Relaxed crystal structures

Na2ZnS2 (Ibam), relaxed in r2SCAN:
{"group": "Ibam", "cell": {"a": 6.378, "b": 11.156, "c": 5.862}, "sites": [["Na", "8j", 0.1533, 0.3577, 0], ["Zn", "4a", 0, 0, 0.25], ["S", "8j", 0.2136, 0.1116, 0]]}

Cs2ZnS2 (Ibam), relaxed in r2SCAN:
{"group": "Ibam", "cell": {"a": 7.273, "b": 13.924, "c": 6.388}, "sites": [["Cs", "8j", 0.1684, 0.3517, 0], ["Zn", "4a", 0, 0, 0.25], ["S", "8j", 0.1697, 0.0921, 0]]}

Cs2HgO2 (I4/mmm), relaxed in r2SCAN:
{"group": "I4/mmm", "cell": {"a": 4.425, "c": 14.509}, "sites": [["Cs", "4e", 0, 0, 0.3359], ["Hg", "2a", 0, 0, 0], ["O", "4e", 0, 0, 0.1355]]}

Rb2ZnS2 (Ibam), relaxed in r2SCAN:
{"group": "Ibam", "cell": {"a": 6.953, "b": 13.221, "c": 6.282}, "sites": [["Rb", "8j", 0.1672, 0.3534, 0], ["Zn", "4a", 0, 0, 0.25], ["S", "8j", 0.179, 0.0977, 0]]}

Na2ZnS2 (P-4m2), relaxed in r2SCAN:
{"group": "P-4m2", "cell": {"a": 3.864, "c": 6.488}, "sites": [["Na", "2g", 0, 0.5, 0.6584], ["Zn", "1a", 0, 0, 0], ["S", "2g", 0, 0.5, 0.2181]]}

Cs2CdS2 (Ibam), relaxed in r2SCAN:
{"group": "Ibam", "cell": {"a": 7.432, "b": 14.031, "c": 6.766}, "sites": [["Cs", "8j", 0.1621, 0.3519, 0], ["Cd", "4a", 0, 0, 0.25], ["S", "8j", 0.1853, 0.0989, 0]]}
